Relaxed point defects in TaTe4 (P4/mcc)

Each is one defect in a periodic cell, named by the atoms that it adds and removes. Nearby atoms may have rearranged, and its site needn't be the most stable one. Unless it was free, the lattice is the bulk crystal's, which may come from another functional.

One interstitial H atom (HTa2Te8, net moment 0.3 μB), relaxed in r2SCAN+rVV10 with the lattice free:
11
Lattice="6.3564 1.2772 0.0598 7.9772 8.9061 -0.9534 6.4519 0.4517 6.6114" pbc="T T T"
Te 3.972 1.8 0.313
Te 6.454 3.479 0.511
Ta 14.237 9.881 0.904
H 8.134 5.181 2.053
Te 9.244 6.456 2.198
Te 12.339 8.318 2.405
Te 8.191 2.212 3.63
Te 11.59 4.132 3.843
Ta 14.304 9.479 4.165
Te 14.127 6.967 5.511
Te 16.584 8.652 5.71
